Relaxed structures from a DFT study of these cases:
- a 2-atom Ir cluster on α-cristobalite SiO2(101) with 4.9 NH2 per nm²
- a single Ir adatom on α-cristobalite SiO2(101) with 4.9 NH2 per nm²
- a 3-atom Ir cluster on α-cristobalite SiO2(101) with 4.9 NH2 per nm²
- a 4-atom Ir cluster on α-cristobalite SiO2(101) with 4.9 NH2 per nm²
- a 5-atom Ir cluster on α-cristobalite SiO2(101) with 4.9 NH2 per nm²
- a 6-atom Ir cluster on α-cristobalite SiO2(101) with 4.9 NH2 per nm²

They can include metastable forms and reference structures, such as a clean host or a free molecule. Learned potentials proposed many of the starting structures, and made any amorphous part.

A slab (H24IrN8O56Si32, net moment 1 μB), relaxed in r2SCAN+rVV10 with the first 40 atoms held:
121
Lattice="12.8567 0 0 -2.0524 12.6918 0 0 0 27.6" pbc="T T F"
H 7.08 2.814 2
H 3.353 5.987 2
H -0.375 9.16 2
H 8.755 12.333 2
H 1.73 0.184 2.474
H 10.859 3.357 2.474
H 7.132 6.53 2.474
H 3.405 9.703 2.474
O 5.86 1.102 3.332
O 2.133 4.275 3.332
O 11.262 7.448 3.332
O 7.535 10.621 3.332
Si 6.589 2.542 3.355
Si 2.862 5.715 3.355
Si -0.866 8.888 3.355
Si 8.264 12.061 3.355
Si 2.254 0.294 3.843
O 9.267 0.518 3.774
Si 11.383 3.467 3.843
O 5.539 3.691 3.774
Si 7.656 6.64 3.843
O 1.812 6.864 3.774
Si 3.929 9.813 3.843
O 10.941 10.037 3.774
O 0 2.816 3.898
O 9.129 5.989 3.898
O 5.402 9.162 3.898
O 1.675 12.335 3.898
Si 5.232 0.017 4.345
O 2.383 1.84 4.29
Si 1.505 3.19 4.345
O 11.512 5.013 4.29
Si 10.634 6.363 4.345
O 7.785 8.186 4.29
Si 6.907 9.536 4.345
O 4.058 11.359 4.29
O 7.806 2.578 4.414
O 4.078 5.75 4.414
O 0.351 8.923 4.414
O 9.48 12.096 4.414
Si 5.372 4.889 4.847
Si 1.648 8.066 4.849
Si 10.78 11.241 4.844
Si 9.104 1.721 4.855
O 10.409 2.674 4.864
O 6.678 5.845 4.868
O 2.954 9.017 4.867
O -0.772 12.193 4.866
O 5.287 0.653 5.825
O 1.562 3.834 5.821
O 10.662 7.001 5.831
O 6.929 10.129 5.844
O 5.146 4.283 6.325
O 1.421 7.507 6.347
O 10.59 10.669 6.342
O 8.917 1.167 6.361
Si 4.714 0.412 7.309
O 0.188 2.172 7.303
Si 0.976 3.582 7.296
O 9.316 5.338 7.336
Si 10.114 6.739 7.322
O 1.949 11.652 7.345
Si 6.377 9.976 7.351
O 5.555 8.591 7.497
O 3.642 1.572 7.646
O -0.048 4.774 7.657
O 5.403 11.211 7.677
Si 5.75 4.438 7.815
O 3.549 7.012 7.831
Si 2.068 7.637 7.823
O 9.103 7.926 7.754
Si -1.643 10.863 7.821
Si 9.504 1.335 7.862
O 7.236 3.812 7.866
O -0.175 10.205 7.91
O 10.976 0.676 7.959
O 5.857 5.99 8.246
O 9.634 2.893 8.301
O 2.166 9.177 8.327
O -1.54 12.413 8.26
O 5.905 0.498 8.397
Si 12.496 1.083 8.364
O 2.171 3.589 8.383
Si 8.724 4.232 8.363
O 11.33 6.772 8.387
Si 5.038 7.373 8.436
O 7.657 10.055 8.357
Si 1.338 10.572 8.382
Si 3.467 2.705 8.799
Si -0.22 5.905 8.806
Si 8.92 9.145 8.788
Si 5.151 12.324 8.843
O 8.517 0.584 8.895
O 4.789 3.645 8.852
O 1.111 6.831 8.864
O 10.233 10.089 8.852
N -0.156 1.735 9.929
N 8.794 4.886 9.946
N 1.493 11.222 9.952
H -0.369 2.721 10.056
H 8.151 5.668 10.109
N 4.707 7.749 10.139
H 1.318 12.216 10.073
N 3.217 1.988 10.321
N -0.492 5.204 10.334
H 4.122 8.568 10.293
Ir 6.728 8.092 10.387
N 8.763 8.524 10.433
N 4.837 11.682 10.377
H 3.87 11.428 10.546
H 2.254 1.911 10.624
H 11.403 5.152 10.645
H 9.346 7.7 10.576
H 12.337 1.206 10.71
H 8.662 4.215 10.693
H 4.311 6.976 10.67
H 1.103 10.707 10.728
H 5.471 10.992 10.763
H 3.848 2.179 11.081
H 0.143 5.376 11.095
H 9.009 9.196 11.157

A slab (H24IrN8O56Si32, net moment 1 μB), relaxed in r2SCAN+rVV10 with the first 40 atoms held:
121
Lattice="12.8567 0 0 -2.0524 12.6918 0 0 0 27.6" pbc="T T F"
H 7.08 2.814 2
H 3.353 5.987 2
H -0.375 9.16 2
H 8.755 12.333 2
H 1.73 0.184 2.474
H 10.859 3.357 2.474
H 7.132 6.53 2.474
H 3.405 9.703 2.474
O 5.86 1.102 3.332
O 2.133 4.275 3.332
O 11.262 7.448 3.332
O 7.535 10.621 3.332
Si 6.589 2.542 3.355
Si 2.862 5.715 3.355
Si -0.866 8.888 3.355
Si 8.264 12.061 3.355
Si 2.254 0.294 3.843
O 9.267 0.518 3.774
Si 11.383 3.467 3.843
O 5.539 3.691 3.774
Si 7.656 6.64 3.843
O 1.812 6.864 3.774
Si 3.929 9.813 3.843
O 10.941 10.037 3.774
O 0 2.816 3.898
O 9.129 5.989 3.898
O 5.402 9.162 3.898
O 1.675 12.335 3.898
Si 5.232 0.017 4.345
O 2.383 1.84 4.29
Si 1.505 3.19 4.345
O 11.512 5.013 4.29
Si 10.634 6.363 4.345
O 7.785 8.186 4.29
Si 6.907 9.536 4.345
O 4.058 11.359 4.29
O 7.806 2.578 4.414
O 4.078 5.75 4.414
O 0.351 8.923 4.414
O 9.48 12.096 4.414
Si 5.374 4.892 4.847
Si 9.104 1.719 4.852
O 10.408 2.674 4.865
O 6.679 5.845 4.868
Si 1.65 8.068 4.851
O 2.956 9.018 4.867
Si 10.776 11.237 4.856
O -0.775 12.191 4.863
O 5.266 0.64 5.832
O 1.549 3.83 5.822
O 10.662 6.994 5.83
O 6.952 10.181 5.811
O 5.146 4.328 6.344
O 8.901 1.16 6.355
O 1.463 7.512 6.361
O 10.564 10.673 6.352
Si 4.651 0.415 7.303
O 0.144 2.201 7.325
Si 0.944 3.603 7.294
O 9.273 5.373 7.349
Si 10.072 6.783 7.314
Si 6.41 10.003 7.31
O 1.795 11.704 7.335
O 5.624 8.579 7.402
O 3.647 1.634 7.637
O -0.065 4.814 7.636
O 5.359 11.19 7.608
O 9.096 7.997 7.7
Si 5.73 4.485 7.841
Si 9.464 1.333 7.862
O 7.206 3.85 7.926
Si 2.01 7.706 7.87
Si 11.097 10.862 7.87
O 10.936 0.691 7.991
O 3.505 7.107 8.017
O -0.286 10.196 7.995
O 9.587 2.892 8.29
O 5.841 6.045 8.28
O 2.088 9.252 8.328
O 7.646 10.108 8.331
O -1.586 12.427 8.261
O 5.836 0.423 8.404
Si 12.461 1.097 8.379
O 2.139 3.623 8.383
Si 8.716 4.253 8.374
O 11.28 6.78 8.394
Si 5.046 7.44 8.371
Si 1.223 10.627 8.401
Si 3.442 2.752 8.796
Si -0.265 5.926 8.798
Si 5.115 12.275 8.791
O 8.453 0.573 8.877
O 4.75 3.712 8.872
O 1.044 6.883 8.879
Si 8.835 9.078 8.906
O 10.091 10.155 8.903
N -0.174 1.746 9.946
N 8.854 4.872 9.967
N 5.181 8.066 10.028
N 1.422 11.298 9.959
H -0.383 2.732 10.077
H 8.287 5.707 10.144
H 4.827 9.027 10.099
H 1.244 12.294 10.066
N 3.185 2.018 10.312
N -0.522 5.195 10.317
N 4.845 11.486 10.277
H 9.795 7.355 10.394
Ir 7.26 8.15 10.392
N 9.3 8.239 10.483
H 2.214 1.93 10.59
H 11.371 5.096 10.61
H 3.903 11.524 10.645
H 12.326 1.213 10.726
H 8.68 4.204 10.707
H 4.69 7.512 10.726
H 1.027 10.796 10.741
H 5.549 11.479 10.997
H 3.783 2.253 11.087
H 0.091 5.399 11.089
H 9.744 8.803 11.197

A slab (H24IrN8O56Si32, net moment 1 μB), relaxed in PBEsol with the first 40 atoms held:
121
Lattice="12.8567 0 0 -2.0524 12.6918 0 0 0 27.6" pbc="T T F"
H 7.08 2.814 2
H 3.353 5.987 2
H -0.375 9.16 2
H 8.755 12.333 2
H 1.73 0.184 2.474
H 10.859 3.357 2.474
H 7.132 6.53 2.474
H 3.405 9.703 2.474
O 5.86 1.102 3.332
O 2.133 4.275 3.332
O 11.262 7.448 3.332
O 7.535 10.621 3.332
Si 6.589 2.542 3.355
Si 2.862 5.715 3.355
Si -0.866 8.888 3.355
Si 8.264 12.061 3.355
Si 2.254 0.294 3.843
O 9.267 0.518 3.774
Si 11.383 3.467 3.843
O 5.539 3.691 3.774
Si 7.656 6.64 3.843
O 1.812 6.864 3.774
Si 3.929 9.813 3.843
O 10.941 10.037 3.774
O 0 2.816 3.898
O 9.129 5.989 3.898
O 5.402 9.162 3.898
O 1.675 12.335 3.898
Si 5.232 0.017 4.345
O 2.383 1.84 4.29
Si 1.505 3.19 4.345
O 11.512 5.013 4.29
Si 10.634 6.363 4.345
O 7.785 8.186 4.29
Si 6.907 9.536 4.345
O 4.058 11.359 4.29
O 7.806 2.578 4.414
O 4.078 5.75 4.414
O 0.351 8.923 4.414
O 9.48 12.096 4.414
Si 9.106 1.718 4.869
O 10.414 2.675 4.882
Si 5.376 4.892 4.863
O 6.687 5.845 4.885
Si 1.653 8.067 4.867
O 2.963 9.02 4.883
Si 10.779 11.236 4.872
O -0.768 12.192 4.879
O 5.266 0.638 5.84
O 1.55 3.824 5.832
O 10.657 6.986 5.843
O 6.955 10.177 5.82
O 8.904 1.179 6.39
O 5.135 4.355 6.379
O 1.471 7.528 6.394
O 10.571 10.69 6.384
Si 4.634 0.417 7.31
O 0.11 2.207 7.348
Si 0.926 3.606 7.304
Si 10.051 6.784 7.33
Si 6.394 10 7.318
O 9.247 5.37 7.376
O 5.605 8.571 7.416
O 1.769 11.705 7.351
O 3.626 1.648 7.621
O -0.082 4.834 7.62
O 5.33 11.195 7.587
O 9.074 8.011 7.701
Si 9.433 1.346 7.921
Si 5.696 4.502 7.895
Si 1.992 7.724 7.922
Si 11.073 10.882 7.923
O 7.172 3.856 7.995
O 10.908 0.709 8.09
O 3.488 7.125 8.111
O -0.308 10.216 8.089
O -1.61 12.448 8.335
O 5.812 0.431 8.427
Si 12.442 1.129 8.449
O 9.549 2.904 8.381
O 2.112 3.635 8.41
Si 8.684 4.278 8.438
O 5.814 6.056 8.377
O 11.254 6.79 8.427
O 2.067 9.271 8.401
O 7.62 10.123 8.357
Si 5.038 7.473 8.45
Si 1.211 10.658 8.466
Si 3.41 2.736 8.814
Si -0.287 5.918 8.814
Si 5.084 12.252 8.8
O 8.417 0.561 8.928
O 4.713 3.71 8.924
O 1.016 6.889 8.927
Si 8.806 9.076 8.932
O 10.062 10.161 8.953
N -0.145 1.812 10.002
N 8.837 4.938 10.021
N 1.464 11.363 10.011
H -0.337 2.82 10.106
N 5.203 8.168 10.083
H 4.908 9.173 10.109
H 1.296 12.379 10.093
H 8.263 5.795 10.171
N 3.114 1.939 10.302
N -0.57 5.128 10.313
N 4.778 11.392 10.258
H 9.796 7.303 10.369
Ir 7.272 8.151 10.419
H 2.105 1.867 10.506
N 9.29 8.188 10.505
H 3.79 11.432 10.544
H 11.292 5.066 10.561
H 12.325 1.304 10.798
H 8.639 4.283 10.78
H 4.667 7.676 10.809
H 1.042 10.884 10.807
H 5.414 11.514 11.045
H 3.64 2.235 11.121
H -0.001 5.383 11.117
H 9.758 8.755 11.216

A slab (H24IrN8O56Si32, net moment 1 μB), relaxed in rev-vdW-DF2 with the first 40 atoms held:
121
Lattice="12.8567 0 0 -2.0524 12.6918 0 0 0 27.6" pbc="T T F"
H 7.08 2.814 2
H 3.353 5.987 2
H -0.375 9.16 2
H 8.755 12.333 2
H 1.73 0.184 2.474
H 10.859 3.357 2.474
H 7.132 6.53 2.474
H 3.405 9.703 2.474
O 5.86 1.102 3.332
O 2.133 4.275 3.332
O 11.262 7.448 3.332
O 7.535 10.621 3.332
Si 6.589 2.542 3.355
Si 2.862 5.715 3.355
Si -0.866 8.888 3.355
Si 8.264 12.061 3.355
Si 2.254 0.294 3.843
O 9.267 0.518 3.774
Si 11.383 3.467 3.843
O 5.539 3.691 3.774
Si 7.656 6.64 3.843
O 1.812 6.864 3.774
Si 3.929 9.813 3.843
O 10.941 10.037 3.774
O 0 2.816 3.898
O 9.129 5.989 3.898
O 5.402 9.162 3.898
O 1.675 12.335 3.898
Si 5.232 0.017 4.345
O 2.383 1.84 4.29
Si 1.505 3.19 4.345
O 11.512 5.013 4.29
Si 10.634 6.363 4.345
O 7.785 8.186 4.29
Si 6.907 9.536 4.345
O 4.058 11.359 4.29
O 7.806 2.578 4.414
O 4.078 5.75 4.414
O 0.351 8.923 4.414
O 9.48 12.096 4.414
Si 9.105 1.715 4.872
O 10.416 2.675 4.892
Si 5.375 4.889 4.867
O 6.688 5.846 4.895
Si 1.651 8.064 4.871
O 2.964 9.018 4.894
Si 10.777 11.233 4.876
O -0.767 12.192 4.889
O 5.266 0.646 5.843
O 1.552 3.836 5.833
O 10.66 6.999 5.843
O 6.955 10.189 5.821
O 8.89 1.147 6.382
O 5.134 4.322 6.373
O 1.453 7.5 6.388
O 10.557 10.659 6.378
Si 4.643 0.414 7.319
O 0.144 2.185 7.344
Si 0.936 3.603 7.31
Si 10.062 6.781 7.335
Si 6.403 10 7.325
O 9.275 5.353 7.373
O 5.625 8.558 7.409
O 1.794 11.687 7.355
O 3.618 1.632 7.65
O -0.094 4.812 7.646
O 5.325 11.181 7.619
O 9.063 7.99 7.725
Si 9.468 1.307 7.898
Si 5.734 4.467 7.878
Si 2.015 7.685 7.905
Si 11.101 10.842 7.906
O 10.943 0.646 8.019
O 7.21 3.806 7.952
O 3.512 7.06 8.044
O -0.281 10.152 8.03
O 9.614 2.872 8.341
O 5.874 6.031 8.335
O -1.554 12.413 8.306
O 5.825 0.44 8.439
Si 12.468 1.08 8.418
O 2.127 3.643 8.419
Si 8.721 4.232 8.415
O 11.268 6.798 8.434
Si 5.055 7.428 8.408
O 2.12 9.237 8.378
O 7.634 10.124 8.365
Si 1.231 10.61 8.442
Si 3.425 2.743 8.833
Si -0.28 5.915 8.834
Si 5.097 12.26 8.825
O 8.454 0.549 8.93
O 4.75 3.698 8.926
O 1.045 6.866 8.932
Si 8.814 9.071 8.951
O 10.089 10.145 8.955
N -0.174 1.738 9.994
N 8.852 4.856 10.017
N 1.427 11.291 10.008
H -0.395 2.732 10.123
N 5.179 8.081 10.068
H 4.836 9.061 10.121
H 1.24 12.296 10.113
H 8.279 5.699 10.197
N 3.151 1.983 10.345
N -0.551 5.156 10.35
N 4.808 11.444 10.308
H 9.815 7.328 10.429
Ir 7.262 8.129 10.455
N 9.303 8.21 10.537
H 2.162 1.899 10.602
H 11.326 5.07 10.63
H 3.846 11.485 10.652
H 12.311 1.196 10.773
H 8.669 4.179 10.759
H 4.656 7.54 10.768
H 1.018 10.782 10.791
H 3.729 2.245 11.139
H 0.052 5.379 11.136
H 5.497 11.487 11.055
H 9.759 8.788 11.246

A slab (H24Ir2N8O56Si32, net moment 2 μB), relaxed in r2SCAN+rVV10 with the first 40 atoms held:
122
Lattice="12.8567 0 0 -2.0524 12.6918 0 0 0 27.6" pbc="T T F"
H 7.08 2.814 2
H 3.353 5.987 2
H -0.375 9.16 2
H 8.755 12.333 2
H 1.73 0.184 2.474
H 10.859 3.357 2.474
H 7.132 6.53 2.474
H 3.405 9.703 2.474
O 5.86 1.102 3.332
O 2.133 4.275 3.332
O 11.262 7.448 3.332
O 7.535 10.621 3.332
Si 6.589 2.542 3.355
Si 2.862 5.715 3.355
Si -0.866 8.888 3.355
Si 8.264 12.061 3.355
Si 2.254 0.294 3.843
O 9.267 0.518 3.774
Si 11.383 3.467 3.843
O 5.539 3.691 3.774
Si 7.656 6.64 3.843
O 1.812 6.864 3.774
Si 3.929 9.813 3.843
O 10.941 10.037 3.774
O 0 2.816 3.898
O 9.129 5.989 3.898
O 5.402 9.162 3.898
O 1.675 12.335 3.898
Si 5.232 0.017 4.345
O 2.383 1.84 4.29
Si 1.505 3.19 4.345
O 11.512 5.013 4.29
Si 10.634 6.363 4.345
O 7.785 8.186 4.29
Si 6.907 9.536 4.345
O 4.058 11.359 4.29
O 7.806 2.578 4.414
O 4.078 5.75 4.414
O 0.351 8.923 4.414
O 9.48 12.096 4.414
Si 9.103 1.723 4.834
O 2.956 8.992 4.836
O 10.41 2.67 4.87
Si 5.375 4.9 4.853
O 6.684 5.847 4.864
Si 1.64 8.043 4.873
Si 10.783 11.237 4.863
O -0.775 12.197 4.863
O 5.273 0.646 5.838
O 1.494 3.816 5.834
O 10.629 7.001 5.831
O 6.998 10.202 5.812
O 8.854 1.148 6.321
O 1.403 7.349 6.3
O 5.194 4.373 6.374
O 10.63 10.701 6.392
Si 4.592 0.548 7.291
O 0.163 2.061 7.269
Si 0.844 3.53 7.274
O 9.139 5.367 7.254
Si 9.955 6.763 7.269
Si 6.378 10.035 7.277
O 5.61 8.629 7.353
O 2.038 9.41 7.445
O 1.581 11.955 7.383
O 3.724 1.871 7.573
O 8.95 7.98 7.622
O 5.375 11.27 7.557
O -0.328 4.58 7.655
O 3.504 7.101 7.734
Si 9.415 1.397 7.809
Si 1.983 7.764 7.809
Si 5.674 4.628 7.896
Si -1.748 10.857 7.936
O 10.856 0.702 7.963
O 9.551 2.961 8.173
O 7.103 3.907 8.151
O -0.278 10.277 8.221
Si 1.308 10.597 8.229
O 5.855 6.189 8.288
Si 4.928 7.529 8.311
O 5.752 0.428 8.44
Si 12.376 1.085 8.385
O 1.995 3.637 8.407
Si 8.654 4.3 8.37
O 11.111 6.706 8.404
O 7.537 10.079 8.406
O -1.711 12.395 8.428
O 0.916 6.666 8.631
Si -0.436 5.803 8.712
Si 5.09 12.352 8.709
O 8.366 0.708 8.84
Si 3.385 2.896 8.786
Si 8.783 9.094 8.786
O 4.601 3.959 8.911
O 10.09 10.036 8.892
N 12.515 1.823 9.925
N 8.856 4.977 9.935
N 1.86 11.027 9.888
H 12.065 2.727 10.029
N 5.014 8.196 9.972
H 2.04 12.028 9.985
Ir 1.892 8.03 10.13
Ir 3.502 9.697 10.129
H 8.524 7.283 10.234
N 8.417 8.296 10.25
H 5.982 8.463 10.185
N 4.957 11.496 10.228
N 3.216 2.067 10.269
H 9.815 4.961 10.274
N -0.673 5.165 10.298
H 2.26 1.857 10.533
H 5.858 11.144 10.537
H 8.25 4.59 10.645
H 0.136 4.663 10.65
H 1.18 10.759 10.595
H 12.264 1.242 10.713
H 4.752 7.496 10.664
H -0.902 5.875 10.984
H 4.578 12.044 10.994
H 3.736 2.407 11.062
H 8.782 8.669 11.113

A slab (H24Ir2N8O56Si32, net moment 2 μB), relaxed in r2SCAN+rVV10 with the first 40 atoms held:
122
Lattice="12.8567 0 0 -2.0524 12.6918 0 0 0 27.6" pbc="T T F"
H 7.08 2.814 2
H 3.353 5.987 2
H -0.375 9.16 2
H 8.755 12.333 2
H 1.73 0.184 2.474
H 10.859 3.357 2.474
H 7.132 6.53 2.474
H 3.405 9.703 2.474
O 5.86 1.102 3.332
O 2.133 4.275 3.332
O 11.262 7.448 3.332
O 7.535 10.621 3.332
Si 6.589 2.542 3.355
Si 2.862 5.715 3.355
Si -0.866 8.888 3.355
Si 8.264 12.061 3.355
Si 2.254 0.294 3.843
O 9.267 0.518 3.774
Si 11.383 3.467 3.843
O 5.539 3.691 3.774
Si 7.656 6.64 3.843
O 1.812 6.864 3.774
Si 3.929 9.813 3.843
O 10.941 10.037 3.774
O 0 2.816 3.898
O 9.129 5.989 3.898
O 5.402 9.162 3.898
O 1.675 12.335 3.898
Si 5.232 0.017 4.345
O 2.383 1.84 4.29
Si 1.505 3.19 4.345
O 11.512 5.013 4.29
Si 10.634 6.363 4.345
O 7.785 8.186 4.29
Si 6.907 9.536 4.345
O 4.058 11.359 4.29
O 7.806 2.578 4.414
O 4.078 5.75 4.414
O 0.351 8.923 4.414
O 9.48 12.096 4.414
Si 9.106 1.726 4.839
Si 5.371 4.9 4.848
O 2.955 8.99 4.837
O 10.41 2.675 4.868
O 6.684 5.844 4.866
Si 1.638 8.039 4.88
Si 10.785 11.239 4.856
O -0.774 12.198 4.863
O 5.276 0.652 5.835
O 1.518 3.831 5.821
O 10.61 6.995 5.833
O 6.999 10.183 5.826
O 8.893 1.173 6.343
O 1.396 7.343 6.311
O 5.146 4.376 6.361
O 10.636 10.691 6.376
Si 4.591 0.546 7.286
O 0.151 2.107 7.255
Si 0.845 3.568 7.252
O 9.091 5.409 7.303
Si 9.965 6.77 7.286
Si 6.368 10.016 7.289
O 5.616 8.602 7.363
O 1.604 11.936 7.369
O 2.054 9.391 7.454
O 3.702 1.854 7.569
O -0.322 4.641 7.567
O 5.366 11.253 7.562
O 3.507 7.073 7.737
O 8.992 8.005 7.671
Si 9.434 1.407 7.843
Si 1.989 7.742 7.82
Si 5.663 4.595 7.873
Si -1.725 10.888 7.908
O 10.88 0.732 8.034
O 7.094 3.856 8.032
O -0.268 10.279 8.205
Si 1.321 10.586 8.222
O 9.539 2.968 8.254
O 5.864 6.153 8.295
Si 4.933 7.494 8.313
O 5.756 0.434 8.431
Si 12.419 1.124 8.394
O 1.996 3.658 8.387
Si 8.618 4.291 8.371
O 11.132 6.706 8.399
O 7.507 10.064 8.448
O -1.667 12.432 8.36
Si -0.426 5.784 8.716
O 0.945 6.627 8.675
Si 5.087 12.349 8.706
O 8.374 0.689 8.842
Si 3.368 2.889 8.778
Si 8.805 9.146 8.798
O 4.607 3.929 8.905
O 10.092 10.111 8.873
N -0.212 1.843 9.923
N 1.867 11.018 9.883
H -0.386 2.842 10.028
N 8.809 4.922 9.959
N 5.001 8.161 9.975
H 2.045 12.021 9.98
Ir 1.887 8.024 10.134
Ir 3.504 9.685 10.133
H 8.209 5.715 10.16
H 5.968 8.412 10.201
N 4.94 11.507 10.232
N 3.187 2.057 10.256
N -0.623 5.082 10.265
N 8.492 8.38 10.306
H 2.223 1.836 10.487
H 9.175 7.665 10.535
H 11.295 5.129 10.641
H 1.183 10.753 10.587
H 5.842 11.184 10.568
H 12.294 1.347 10.729
H 8.697 4.244 10.701
H 4.715 7.466 10.663
H 0.067 5.301 10.968
H 4.529 12.057 10.98
H 3.661 2.436 11.062
H 8.433 9.002 11.103

A slab (H24Ir2N8O56Si32, net moment 2 μB), relaxed in r2SCAN+rVV10 with the first 40 atoms held:
122
Lattice="12.8567 0 0 -2.0524 12.6918 0 0 0 27.6" pbc="T T F"
H 7.08 2.814 2
H 3.353 5.987 2
H -0.375 9.16 2
H 8.755 12.333 2
H 1.73 0.184 2.474
H 10.859 3.357 2.474
H 7.132 6.53 2.474
H 3.405 9.703 2.474
O 5.86 1.102 3.332
O 2.133 4.275 3.332
O 11.262 7.448 3.332
O 7.535 10.621 3.332
Si 6.589 2.542 3.355
Si 2.862 5.715 3.355
Si -0.866 8.888 3.355
Si 8.264 12.061 3.355
Si 2.254 0.294 3.843
O 9.267 0.518 3.774
Si 11.383 3.467 3.843
O 5.539 3.691 3.774
Si 7.656 6.64 3.843
O 1.812 6.864 3.774
Si 3.929 9.813 3.843
O 10.941 10.037 3.774
O 0 2.816 3.898
O 9.129 5.989 3.898
O 5.402 9.162 3.898
O 1.675 12.335 3.898
Si 5.232 0.017 4.345
O 2.383 1.84 4.29
Si 1.505 3.19 4.345
O 11.512 5.013 4.29
Si 10.634 6.363 4.345
O 7.785 8.186 4.29
Si 6.907 9.536 4.345
O 4.058 11.359 4.29
O 7.806 2.578 4.414
O 4.078 5.75 4.414
O 0.351 8.923 4.414
O 9.48 12.096 4.414
Si 9.102 1.715 4.843
Si 5.377 4.894 4.849
Si 10.78 11.241 4.849
O 10.403 2.674 4.867
O 6.683 5.846 4.867
Si 1.651 8.065 4.853
O 2.953 9.021 4.863
O -0.774 12.194 4.865
O 5.278 0.662 5.82
O 1.552 3.83 5.823
O 10.606 6.972 5.843
O 6.939 10.204 5.809
O 8.894 1.088 6.317
O 1.463 7.495 6.35
O 5.188 4.33 6.353
O 10.6 10.677 6.353
Si 4.706 0.437 7.306
O 0.166 2.193 7.317
Si 0.962 3.603 7.304
O 5.62 8.524 7.306
Si 6.348 9.963 7.284
Si 10.113 6.781 7.371
O 1.891 11.705 7.353
O 9.369 5.341 7.484
O 3.682 1.633 7.656
O -0.035 4.808 7.675
O 9.064 7.976 7.723
O 5.303 11.131 7.66
Si 9.52 1.243 7.795
Si 2.07 7.66 7.844
Si -1.646 10.867 7.84
O 10.993 0.602 7.887
Si 5.764 4.502 7.853
O 3.556 7.031 7.919
O 7.237 3.836 7.966
O -0.185 10.206 7.954
O 9.661 2.815 8.162
O 5.927 6.054 8.286
O 11.389 6.887 8.341
O 2.184 9.217 8.275
O 7.582 10.049 8.33
O -1.522 12.42 8.276
O 5.921 0.487 8.371
Si 12.484 1.073 8.35
O 2.162 3.608 8.387
Si 8.768 4.138 8.364
Si 5.063 7.431 8.37
Si 1.336 10.591 8.388
Si 3.475 2.758 8.81
Si -0.233 5.951 8.82
Si 8.876 9.197 8.773
Si 5.147 12.279 8.803
O 8.538 0.509 8.852
O 4.779 3.727 8.874
O 1.112 6.866 8.871
O 10.201 10.108 8.863
N -0.251 1.729 9.92
N 5.28 8.077 9.921
N 1.543 11.218 9.961
H 12.283 2.683 10.053
N 8.809 4.507 10.087
H 4.941 9.004 10.149
H 1.323 12.198 10.114
N 3.232 2.033 10.33
N -0.616 5.226 10.307
N 4.903 11.572 10.332
Ir 8.613 6.558 10.415
N 8.505 8.649 10.401
H 9.721 4.307 10.508
H 2.267 1.94 10.621
H 8.119 3.984 10.623
H 3.93 11.432 10.585
H 12.329 1.159 10.706
H 5.323 7.473 10.728
H 7.578 8.943 10.707
H 1.224 10.663 10.742
H 0.162 4.917 10.875
H 11.567 5.727 10.924
H 3.827 2.289 11.102
H 9.191 8.911 11.109
H 5.437 11.911 11.117
Ir 9.803 6.477 12.352
